Relaxed structures from a DFT study of Al on Cu's site at the 1/2⟨110⟩ edge dislocation in Cu (Fm-3m)

They can include metastable forms and reference structures, such as a clean host or a free molecule. Learned potentials proposed many of the starting structures, and made any amorphous part.

The defect in the dipole's cell (AlCu743), relaxed in PBEsol with the first 506 atoms held:
744
Lattice="39.2928 0 0 0.0652 24.6673 2.1821 0 0 8.7284" pbc="T T T"
Cu 5.089 1.185 0.643
Cu 7.713 1.241 0.63
Cu 12.999 1.242 0.629
Cu 15.63 1.194 0.639
Cu 10.354 1.254 0.627
Cu 18.799 7.198 0.646
Cu 36.534 0.855 0.705
Cu 39.145 0.963 0.687
Cu 2.47 1.083 0.664
Cu 4.413 7.314 0.707
Cu 16.393 7.328 0.745
Cu 6.801 7.376 0.841
Cu 14.007 7.36 0.882
Cu 9.194 7.347 0.952
Cu 11.606 7.337 0.968
Cu 11.69 3.262 1.247
Cu 1.09 3.043 1.344
Cu 19.637 3.057 1.338
Cu 3.714 3.163 1.313
Cu 6.355 3.248 1.277
Cu 14.358 3.248 1.267
Cu 17.007 3.177 1.303
Cu 9.016 3.266 1.251
Cu 25.071 9.005 1.345
Cu 27.552 8.967 1.328
Cu 30.038 8.955 1.322
Cu 32.524 8.962 1.328
Cu 35.009 8.998 1.342
Cu 32.599 2.797 1.386
Cu 35.184 2.846 1.381
Cu 37.776 2.931 1.367
Cu 22.6 9.085 1.366
Cu 37.483 9.075 1.36
Cu 0.648 9.191 1.385
Cu 20.147 9.207 1.397
Cu 3.089 9.328 1.43
Cu 17.708 9.346 1.448
Cu 37.361 15.303 1.44
Cu 5.526 9.432 1.498
Cu 15.269 9.433 1.52
Cu 0.508 15.44 1.487
Cu 2.964 15.559 1.514
Cu 5.437 15.64 1.531
Cu 15.375 15.643 1.532
Cu 7.921 15.679 1.546
Cu 12.893 15.679 1.548
Cu 10.399 9.442 1.607
Cu 12.832 9.444 1.587
Cu 7.966 9.455 1.571
Cu 10.407 15.689 1.554
Cu 10.356 5.27 1.825
Cu 13.034 5.269 1.841
Cu 4.961 5.233 1.935
Cu 15.742 5.24 1.909
Cu 7.671 5.276 1.856
Cu 21.044 5.02 2.031
Cu 38.989 5.01 2.039
Cu 2.3 5.124 2.001
Cu 18.425 5.138 1.986
Cu 28.745 4.833 2.072
Cu 31.298 4.831 2.073
Cu 23.625 4.925 2.056
Cu 26.189 4.862 2.068
Cu 33.853 4.858 2.071
Cu 36.414 4.918 2.061
Cu 33.744 11.046 2.075
Cu 36.209 11.102 2.103
Cu 38.665 11.208 2.132
Cu 1.818 11.341 2.164
Cu 18.982 11.357 2.171
Cu 4.266 11.46 2.203
Cu 6.72 11.522 2.248
Cu 16.533 11.468 2.212
Cu 36.041 17.319 2.158
Cu 38.456 17.451 2.243
Cu 35.344 23.451 2.234
Cu 37.963 23.549 2.213
Cu 1.288 23.669 2.191
Cu 3.9 23.779 2.171
Cu 16.947 23.789 2.17
Cu 6.506 23.856 2.16
Cu 9.114 23.892 2.158
Cu 11.727 23.894 2.159
Cu 14.338 23.862 2.16
Cu 9.175 11.532 2.286
Cu 11.625 11.528 2.291
Cu 14.078 11.518 2.26
Cu 1.626 17.575 2.27
Cu 4.123 17.67 2.273
Cu 6.636 17.729 2.274
Cu 14.188 17.732 2.275
Cu 9.154 17.755 2.276
Cu 11.671 17.755 2.277
Cu 3.779 1.138 2.835
Cu 6.399 1.22 2.817
Cu 14.316 1.224 2.814
Cu 16.941 1.15 2.831
Cu 9.031 1.251 2.81
Cu 11.678 1.251 2.809
Cu 24.998 6.94 2.784
Cu 27.512 6.899 2.781
Cu 30.03 6.886 2.78
Cu 32.547 6.896 2.782
Cu 35.064 6.934 2.784
Cu 22.495 7.017 2.787
Cu 37.572 7.008 2.784
Cu 0.765 7.115 2.794
Cu 20.02 7.13 2.805
Cu 3.209 7.248 2.841
Cu 34.956 13.138 2.828
Cu 35.231 0.814 2.894
Cu 37.838 0.906 2.879
Cu 1.16 1.023 2.858
Cu 17.591 7.269 2.869
Cu 37.408 13.226 2.871
Cu 0.561 13.357 2.907
Cu 3.01 13.484 2.937
Cu 17.794 13.494 2.938
Cu 5.608 7.36 2.953
Cu 15.2 7.36 2.996
Cu 5.47 13.57 2.965
Cu 7.936 13.607 2.993
Cu 10.403 13.612 3.007
Cu 12.869 13.604 2.997
Cu 15.334 13.572 2.97
Cu 0.148 19.567 3.039
Cu 2.738 19.674 3.008
Cu 5.306 19.753 2.991
Cu 7.864 19.8 2.985
Cu 10.417 19.815 2.985
Cu 12.971 19.803 2.987
Cu 15.529 19.76 2.993
Cu 12.81 7.347 3.118
Cu 7.995 7.365 3.088
Cu 36.807 19.45 3.092
Cu 10.399 7.336 3.155
Cu 7.683 3.263 3.444
Cu 10.353 3.264 3.428
Cu 13.026 3.259 3.437
Cu 39.077 2.984 3.539
Cu 2.4 3.104 3.512
Cu 18.324 3.12 3.504
Cu 5.032 3.214 3.477
Cu 15.685 3.222 3.467
Cu 23.833 9.04 3.537
Cu 26.311 8.982 3.518
Cu 28.795 8.958 3.506
Cu 31.281 8.956 3.506
Cu 33.767 8.975 3.517
Cu 36.248 9.031 3.533
Cu 33.891 2.817 3.567
Cu 36.479 2.884 3.558
Cu 21.371 9.142 3.562
Cu 38.715 9.129 3.553
Cu 1.87 9.259 3.587
Cu 18.926 9.278 3.602
Cu 4.307 9.389 3.643
Cu 36.143 15.245 3.589
Cu 38.58 15.371 3.648
Cu 14.05 9.445 3.74
Cu 16.489 9.4 3.664
Cu 6.747 9.452 3.719
Cu 1.733 15.503 3.684
Cu 4.199 15.605 3.705
Cu 16.613 15.611 3.704
Cu 6.678 15.664 3.721
Cu 9.164 15.687 3.733
Cu 11.65 15.686 3.735
Cu 14.135 15.665 3.723
Cu 38.032 21.527 3.731
Cu 1.356 21.648 3.703
Cu 3.956 21.751 3.683
Cu 6.545 21.821 3.673
Cu 14.296 21.827 3.674
Cu 9.128 21.856 3.671
Cu 11.711 21.858 3.672
Cu 9.183 9.448 3.778
Cu 11.615 9.441 3.786
Cu 9.018 5.274 4.016
Cu 11.693 5.269 4.009
Cu 17.093 5.196 4.133
Cu 6.315 5.265 4.074
Cu 14.385 5.262 4.051
Cu 24.909 4.889 4.246
Cu 35.132 4.884 4.25
Cu 22.338 4.968 4.228
Cu 37.699 4.961 4.234
Cu 0.993 5.065 4.204
Cu 19.741 5.077 4.194
Cu 3.622 5.183 4.154
Cu 32.511 11.035 4.245
Cu 27.468 4.844 4.253
Cu 30.021 4.828 4.255
Cu 32.575 4.841 4.255
Cu 34.978 11.068 4.271
Cu 37.438 11.149 4.3
Cu 0.595 11.273 4.329
Cu 5.203 23.822 4.347
Cu 15.642 23.831 4.346
Cu 7.809 23.879 4.34
Cu 10.42 23.897 4.341
Cu 13.033 23.882 4.341
Cu 3.041 11.406 4.365
Cu 17.758 11.419 4.373
Cu 5.492 11.499 4.407
Cu 15.305 11.501 4.418
Cu 37.243 17.382 4.391
Cu 0.389 17.517 4.444
Cu 36.653 23.495 4.406
Cu 39.272 23.609 4.384
Cu 2.595 23.727 4.363
Cu 7.948 11.531 4.452
Cu 10.4 11.53 4.475
Cu 12.851 11.526 4.461
Cu 2.872 17.626 4.455
Cu 5.379 17.704 4.455
Cu 7.895 17.745 4.457
Cu 12.93 17.747 4.459
Cu 15.445 17.709 4.456
Cu 10.413 17.758 4.459
Cu 2.47 1.083 5.029
Cu 5.089 1.185 5.007
Cu 7.713 1.241 4.994
Cu 12.999 1.242 4.993
Cu 15.63 1.194 5.003
Cu 10.354 1.254 4.991
Cu 26.254 6.915 4.964
Cu 28.771 6.889 4.962
Cu 31.288 6.888 4.963
Cu 33.806 6.911 4.966
Cu 23.744 6.974 4.967
Cu 36.32 6.966 4.966
Cu 21.253 7.069 4.975
Cu 38.819 7.058 4.969
Cu 1.993 7.179 4.992
Cu 18.799 7.198 5.011
Cu 36.183 13.174 5.033
Cu 36.534 0.855 5.07
Cu 39.145 0.963 5.051
Cu 4.413 7.314 5.071
Cu 16.393 7.328 5.109
Cu 38.631 13.289 5.072
Cu 1.784 13.423 5.105
Cu 4.239 13.533 5.133
Cu 16.565 13.54 5.136
Cu 6.801 7.376 5.206
Cu 14.007 7.36 5.246
Cu 6.703 13.594 5.162
Cu 9.17 13.612 5.185
Cu 11.636 13.61 5.187
Cu 14.101 13.593 5.167
Cu 38.132 19.508 5.243
Cu 1.447 19.623 5.204
Cu 4.023 19.717 5.18
Cu 6.586 19.781 5.169
Cu 9.141 19.811 5.166
Cu 11.694 19.812 5.167
Cu 14.249 19.785 5.171
Cu 9.194 7.347 5.316
Cu 11.606 7.337 5.332
Cu 6.355 3.248 5.641
Cu 14.358 3.248 5.632
Cu 9.016 3.266 5.615
Cu 11.69 3.262 5.612
Cu 35.184 2.846 5.746
Cu 37.776 2.931 5.731
Cu 1.09 3.043 5.708
Cu 19.637 3.057 5.702
Cu 3.714 3.163 5.677
Cu 17.007 3.177 5.668
Cu 25.071 9.005 5.709
Cu 27.552 8.967 5.693
Cu 30.038 8.955 5.686
Cu 32.524 8.962 5.692
Cu 35.009 8.998 5.707
Cu 22.6 9.085 5.73
Cu 37.483 9.075 5.724
Cu 32.599 2.797 5.75
Cu 0.648 9.191 5.75
Cu 20.147 9.207 5.761
Cu 3.089 9.328 5.794
Cu 17.708 9.346 5.812
Cu 37.361 15.303 5.804
Cu 5.526 9.432 5.862
Cu 15.269 9.433 5.884
Cu 7.966 9.455 5.936
Cu 0.508 15.44 5.851
Cu 2.964 15.559 5.878
Cu 5.437 15.64 5.896
Cu 15.375 15.643 5.896
Cu 7.921 15.679 5.91
Cu 10.407 15.689 5.918
Cu 12.893 15.679 5.912
Cu 36.717 21.469 5.93
Cu 39.343 21.589 5.898
Cu 2.658 21.703 5.874
Cu 5.251 21.791 5.859
Cu 7.837 21.843 5.854
Cu 13.003 21.847 5.855
Cu 15.589 21.798 5.86
Cu 10.42 21.861 5.854
Cu 10.399 9.442 5.971
Cu 12.832 9.444 5.951
Cu 7.671 5.276 6.22
Cu 10.356 5.27 6.189
Cu 13.034 5.268 6.205
Cu 18.425 5.138 6.35
Cu 4.961 5.233 6.299
Cu 15.742 5.24 6.273
Cu 28.745 4.833 6.436
Cu 31.298 4.831 6.437
Cu 23.625 4.925 6.421
Cu 26.189 4.862 6.432
Cu 33.853 4.858 6.435
Cu 36.414 4.918 6.425
Cu 21.044 5.02 6.395
Cu 38.989 5.01 6.403
Cu 2.3 5.124 6.365
Cu 33.744 11.046 6.439
Cu 36.209 11.102 6.468
Cu 38.665 11.208 6.496
Cu 1.818 11.341 6.528
Cu 18.982 11.357 6.535
Cu 36.041 17.319 6.522
Cu 3.9 23.779 6.536
Cu 16.947 23.789 6.534
Cu 6.506 23.856 6.524
Cu 9.114 23.892 6.523
Cu 11.727 23.894 6.523
Cu 14.338 23.862 6.525
Cu 4.266 11.46 6.567
Cu 6.72 11.522 6.612
Cu 9.175 11.532 6.65
Cu 14.078 11.518 6.624
Cu 16.533 11.468 6.577
Cu 38.456 17.451 6.607
Cu 1.626 17.575 6.634
Cu 4.123 17.67 6.637
Cu 6.636 17.729 6.638
Cu 14.188 17.732 6.639
Cu 9.154 17.755 6.641
Cu 11.671 17.755 6.642
Cu 35.344 23.451 6.598
Cu 37.963 23.549 6.577
Cu 1.288 23.669 6.555
Cu 11.625 11.528 6.655
Cu 24.998 6.94 7.148
Cu 27.512 6.899 7.145
Cu 30.03 6.886 7.144
Cu 32.547 6.896 7.146
Cu 35.064 6.934 7.148
Cu 37.572 7.008 7.148
Cu 37.838 0.906 7.243
Cu 1.16 1.023 7.222
Cu 3.779 1.138 7.199
Cu 6.399 1.22 7.181
Cu 14.316 1.224 7.178
Cu 16.941 1.15 7.195
Cu 9.031 1.251 7.173
Cu 11.678 1.251 7.173
Cu 22.495 7.017 7.151
Cu 0.765 7.115 7.157
Cu 20.02 7.13 7.168
Cu 3.209 7.248 7.204
Cu 17.591 7.269 7.233
Cu 34.956 13.138 7.192
Cu 37.408 13.226 7.235
Cu 35.231 0.814 7.258
Cu 5.608 7.36 7.316
Cu 0.561 13.357 7.271
Cu 3.01 13.484 7.302
Cu 17.794 13.494 7.303
Cu 5.47 13.57 7.33
Cu 15.334 13.572 7.334
Cu 7.864 19.8 7.349
Cu 10.417 19.815 7.349
Cu 15.2 7.36 7.36
Cu 7.936 13.607 7.357
Cu 10.403 13.612 7.371
Cu 12.869 13.604 7.362
Cu 0.148 19.567 7.403
Cu 2.738 19.674 7.372
Cu 5.306 19.753 7.355
Cu 12.971 19.803 7.351
Cu 15.529 19.76 7.357
Cu 10.399 7.336 7.519
Cu 12.809 7.347 7.482
Cu 7.995 7.365 7.452
Cu 36.807 19.45 7.456
Cu 5.032 3.214 7.841
Cu 15.685 3.222 7.83
Cu 7.683 3.263 7.808
Cu 10.353 3.264 7.792
Cu 13.026 3.259 7.801
Cu 33.891 2.817 7.931
Cu 36.479 2.884 7.921
Cu 39.077 2.984 7.902
Cu 2.4 3.104 7.875
Cu 18.324 3.12 7.868
Cu 23.833 9.04 7.901
Cu 26.311 8.982 7.882
Cu 28.795 8.958 7.869
Cu 31.281 8.956 7.869
Cu 33.767 8.975 7.881
Cu 36.248 9.031 7.896
Cu 21.371 9.142 7.926
Cu 38.715 9.129 7.917
Cu 1.87 9.259 7.951
Cu 18.926 9.278 7.965
Cu 4.307 9.389 8.007
Cu 16.489 9.4 8.028
Cu 36.143 15.245 7.954
Cu 38.58 15.371 8.013
Cu 1.733 15.503 8.049
Cu 3.956 21.751 8.048
Cu 6.545 21.821 8.037
Cu 14.296 21.827 8.038
Cu 9.128 21.856 8.036
Cu 11.711 21.858 8.036
Cu 9.183 9.448 8.142
Cu 14.05 9.445 8.104
Cu 6.747 9.452 8.083
Cu 4.199 15.605 8.07
Cu 16.613 15.611 8.069
Cu 6.678 15.664 8.086
Cu 9.164 15.687 8.098
Cu 11.65 15.686 8.099
Cu 14.135 15.665 8.088
Cu 38.032 21.527 8.095
Cu 1.356 21.648 8.067
Cu 11.615 9.441 8.15
Cu 6.315 5.265 8.438
Cu 9.018 5.274 8.38
Cu 11.693 5.269 8.373
Cu 14.385 5.262 8.414
Cu 3.622 5.183 8.518
Cu 17.093 5.196 8.497
Cu 27.468 4.844 8.616
Cu 30.021 4.828 8.618
Cu 32.575 4.841 8.619
Cu 24.909 4.889 8.609
Cu 35.132 4.884 8.613
Cu 22.338 4.968 8.592
Cu 37.699 4.961 8.597
Cu 0.993 5.065 8.568
Cu 19.741 5.077 8.558
Cu 32.511 11.035 8.608
Cu 34.978 11.068 8.635
Cu 37.438 11.149 8.663
Cu 0.595 11.273 8.693
Cu 3.041 11.406 8.729
Cu 17.758 11.419 8.737
Cu 39.272 23.609 8.749
Cu 2.595 23.727 8.727
Cu 5.203 23.822 8.711
Cu 15.642 23.831 8.711
Cu 7.809 23.879 8.705
Cu 10.42 23.897 8.706
Cu 13.033 23.882 8.706
Cu 5.492 11.499 8.771
Cu 7.948 11.531 8.816
Cu 10.4 11.53 8.839
Cu 12.851 11.526 8.825
Cu 15.305 11.501 8.782
Cu 37.243 17.382 8.756
Cu 0.389 17.517 8.809
Cu 2.872 17.626 8.82
Cu 5.379 17.704 8.82
Cu 7.895 17.745 8.822
Cu 12.93 17.747 8.823
Cu 15.445 17.709 8.821
Cu 10.413 17.758 8.824
Cu 36.653 23.495 8.771
Cu 26.254 6.915 9.328
Cu 28.771 6.889 9.326
Cu 31.288 6.888 9.327
Cu 33.806 6.911 9.329
Cu 23.744 6.974 9.331
Cu 36.32 6.966 9.33
Cu 21.253 7.069 9.338
Cu 38.819 7.058 9.332
Cu 1.993 7.179 9.356
Cu 36.183 13.174 9.398
Cu 38.631 13.289 9.437
Cu 1.784 13.423 9.47
Cu 4.239 13.533 9.498
Cu 16.565 13.54 9.501
Cu 6.703 13.594 9.527
Cu 9.17 13.612 9.549
Cu 14.101 13.593 9.532
Cu 4.023 19.717 9.545
Cu 6.586 19.781 9.534
Cu 9.141 19.811 9.531
Cu 11.694 19.812 9.532
Cu 14.249 19.785 9.536
Cu 11.636 13.61 9.552
Cu 38.132 19.508 9.608
Cu 1.447 19.623 9.568
Cu 2.658 21.703 10.239
Cu 5.251 21.791 10.224
Cu 7.837 21.843 10.218
Cu 13.003 21.847 10.22
Cu 15.589 21.798 10.224
Cu 10.42 21.861 10.219
Cu 36.717 21.469 10.295
Cu 39.343 21.589 10.263
Cu 26.096 0.791 0.711
Cu 28.706 0.754 0.714
Cu 31.32 0.751 0.717
Cu 33.929 0.783 0.716
Cu 23.487 0.865 0.702
Cu 20.872 0.975 0.683
Cu 18.251 1.096 0.66
Cu 27.433 2.802 1.383
Cu 30.016 2.784 1.385
Cu 22.25 2.941 1.363
Cu 24.846 2.853 1.378
Cu 25.178 15.208 1.363
Cu 34.923 15.206 1.37
Cu 22.74 15.308 1.434
Cu 20.302 15.45 1.481
Cu 17.847 15.568 1.511
Cu 28.848 17.305 1.907
Cu 31.259 17.298 1.92
Cu 26.448 17.265 1.991
Cu 33.654 17.268 2.023
Cu 28.811 11.034 2.053
Cu 31.277 11.031 2.054
Cu 23.882 11.109 2.106
Cu 26.346 11.052 2.075
Cu 21.428 11.219 2.137
Cu 24.059 17.319 2.143
Cu 21.65 17.46 2.235
Cu 27.433 23.408 2.242
Cu 30.078 23.392 2.247
Cu 32.721 23.401 2.247
Cu 24.803 23.461 2.23
Cu 22.182 23.559 2.211
Cu 19.56 23.682 2.189
Cu 19.191 17.586 2.266
Cu 16.698 17.677 2.272
Cu 25.142 13.142 2.827
Cu 27.598 13.116 2.782
Cu 30.048 13.114 2.764
Cu 32.5 13.111 2.784
Cu 24.792 0.822 2.89
Cu 27.401 0.767 2.895
Cu 30.016 0.751 2.899
Cu 32.626 0.763 2.9
Cu 22.179 0.918 2.877
Cu 19.561 1.037 2.855
Cu 22.689 13.232 2.87
Cu 20.244 13.369 2.906
Cu 20.685 19.578 3.041
Cu 18.096 19.685 3.009
Cu 23.316 19.458 3.099
Al 26.05 19.377 3.191
Cu 28.761 19.378 3.232
Cu 31.421 19.37 3.225
Cu 34.113 19.375 3.171
Cu 20.946 2.997 3.534
Cu 26.4 15.192 3.507
Cu 28.834 15.204 3.455
Cu 31.267 15.196 3.458
Cu 33.703 15.189 3.514
Cu 26.14 2.823 3.564
Cu 28.724 2.788 3.566
Cu 31.308 2.787 3.568
Cu 23.55 2.892 3.554
Cu 23.958 15.245 3.584
Cu 21.521 15.378 3.642
Cu 19.077 15.514 3.68
Cu 22.101 21.54 3.733
Cu 19.484 21.66 3.703
Cu 16.885 21.761 3.684
Cu 24.734 21.438 3.769
Cu 27.422 21.397 3.804
Cu 30.087 21.386 3.812
Cu 32.751 21.38 3.798
Cu 35.4 21.422 3.767
Cu 27.641 17.296 4.127
Cu 30.053 17.307 4.085
Cu 32.459 17.28 4.143
Cu 27.579 11.04 4.245
Cu 30.044 11.032 4.232
Cu 25.113 11.074 4.273
Cu 22.654 11.159 4.304
Cu 20.205 11.288 4.335
Cu 25.244 17.269 4.263
Cu 34.846 17.277 4.275
Cu 22.852 17.384 4.384
Cu 20.423 17.527 4.438
Cu 26.116 23.43 4.417
Cu 28.761 23.403 4.43
Cu 31.404 23.395 4.431
Cu 34.035 23.42 4.424
Cu 23.487 23.509 4.405
Cu 20.868 23.622 4.383
Cu 18.252 23.74 4.361
Cu 17.947 17.636 4.453
Cu 20.872 0.975 5.048
Cu 18.251 1.097 5.025
Cu 26.37 13.126 4.985
Cu 28.823 13.117 4.95
Cu 31.274 13.111 4.951
Cu 33.728 13.119 4.987
Cu 23.915 13.18 5.032
Cu 26.096 0.787 5.075
Cu 28.706 0.752 5.078
Cu 31.321 0.752 5.082
Cu 33.929 0.783 5.081
Cu 23.487 0.863 5.066
Cu 21.467 13.299 5.071
Cu 19.02 13.436 5.105
Cu 21.997 19.518 5.248
Cu 19.388 19.635 5.206
Cu 16.811 19.727 5.182
Cu 24.67 19.408 5.335
Cu 35.466 19.403 5.312
Cu 27.421 19.379 5.421
Cu 30.084 19.375 5.416
Cu 32.759 19.366 5.388
Cu 30.051 15.202 5.632
Cu 27.432 2.8 5.748
Cu 30.015 2.783 5.749
Cu 22.25 2.94 5.727
Cu 24.846 2.851 5.742
Cu 25.179 15.208 5.732
Cu 27.617 15.2 5.657
Cu 32.484 15.189 5.662
Cu 34.923 15.206 5.734
Cu 22.741 15.307 5.799
Cu 20.303 15.45 5.845
Cu 17.848 15.568 5.875
Cu 23.416 21.48 5.931
Cu 20.789 21.601 5.899
Cu 18.183 21.714 5.875
Cu 26.072 21.399 5.962
Cu 28.754 21.389 5.993
Cu 31.421 21.38 5.99
Cu 34.078 21.392 5.966
Cu 28.847 17.306 6.273
Cu 31.26 17.297 6.283
Cu 28.811 11.035 6.417
Cu 31.277 11.031 6.418
Cu 26.346 11.053 6.44
Cu 26.445 17.282 6.368
Cu 33.654 17.267 6.387
Cu 23.883 11.11 6.471
Cu 21.428 11.219 6.501
Cu 24.055 17.32 6.51
Cu 21.647 17.459 6.601
Cu 19.191 17.586 6.631
Cu 16.698 17.677 6.637
Cu 27.433 23.405 6.603
Cu 30.083 23.395 6.614
Cu 32.722 23.402 6.612
Cu 24.803 23.457 6.591
Cu 22.178 23.561 6.576
Cu 19.559 23.683 6.554
Cu 27.597 13.118 7.146
Cu 30.049 13.113 7.128
Cu 32.5 13.111 7.148
Cu 22.182 0.915 7.24
Cu 19.562 1.036 7.219
Cu 25.142 13.144 7.192
Cu 22.69 13.233 7.235
Cu 30.012 0.747 7.261
Cu 24.792 0.82 7.254
Cu 27.4 0.765 7.259
Cu 32.625 0.762 7.264
Cu 20.244 13.37 7.271
Cu 20.687 19.579 7.406
Cu 18.096 19.685 7.374
Cu 34.113 19.375 7.535
Cu 23.322 19.458 7.462
Cu 26.043 19.383 7.551
Cu 28.754 19.375 7.6
Cu 31.418 19.37 7.589
Cu 28.837 15.2 7.818
Cu 31.267 15.196 7.822
Cu 26.14 2.822 7.927
Cu 28.724 2.788 7.93
Cu 31.307 2.786 7.932
Cu 23.55 2.892 7.918
Cu 20.946 2.996 7.898
Cu 23.958 15.248 7.949
Cu 26.401 15.197 7.873
Cu 33.703 15.189 7.878
Cu 21.523 15.38 8.007
Cu 19.077 15.514 8.044
Cu 16.884 21.761 8.048
Cu 24.744 21.428 8.122
Cu 35.4 21.422 8.131
Cu 22.103 21.537 8.095
Cu 19.485 21.66 8.068
Cu 27.406 21.385 8.154
Cu 30.084 21.382 8.175
Cu 32.75 21.38 8.164
Cu 30.054 17.307 8.447
Cu 27.646 17.291 8.486
Cu 32.46 17.28 8.508
Cu 27.579 11.04 8.608
Cu 30.044 11.03 8.596
Cu 25.113 11.075 8.638
Cu 25.254 17.28 8.614
Cu 34.846 17.278 8.639
Cu 22.654 11.159 8.668
Cu 20.204 11.287 8.699
Cu 22.861 17.388 8.746
Cu 20.87 23.621 8.747
Cu 18.252 23.74 8.726
Cu 20.425 17.526 8.803
Cu 17.948 17.636 8.817
Cu 26.116 23.425 8.78
Cu 28.753 23.394 8.789
Cu 31.402 23.393 8.796
Cu 34.035 23.42 8.789
Cu 23.494 23.503 8.766
Cu 26.37 13.124 9.349
Cu 28.825 13.113 9.313
Cu 31.275 13.111 9.315
Cu 33.728 13.119 9.351
Cu 23.914 13.18 9.396
Cu 21.466 13.299 9.435
Cu 19.02 13.436 9.469
Cu 16.811 19.727 9.546
Cu 21.998 19.517 9.613
Cu 19.389 19.635 9.569
Cu 24.667 19.409 9.67
Cu 27.406 19.373 9.75
Cu 35.467 19.403 9.676
Cu 30.086 19.373 9.78
Cu 32.76 19.367 9.75
Cu 27.622 15.191 10.02
Cu 30.053 15.2 9.996
Cu 32.484 15.189 10.027
Cu 18.182 21.714 10.238
Cu 26.072 21.402 10.321
Cu 28.746 21.384 10.348
Cu 34.078 21.392 10.33
Cu 23.419 21.478 10.29
Cu 20.792 21.6 10.262
Cu 31.417 21.379 10.354
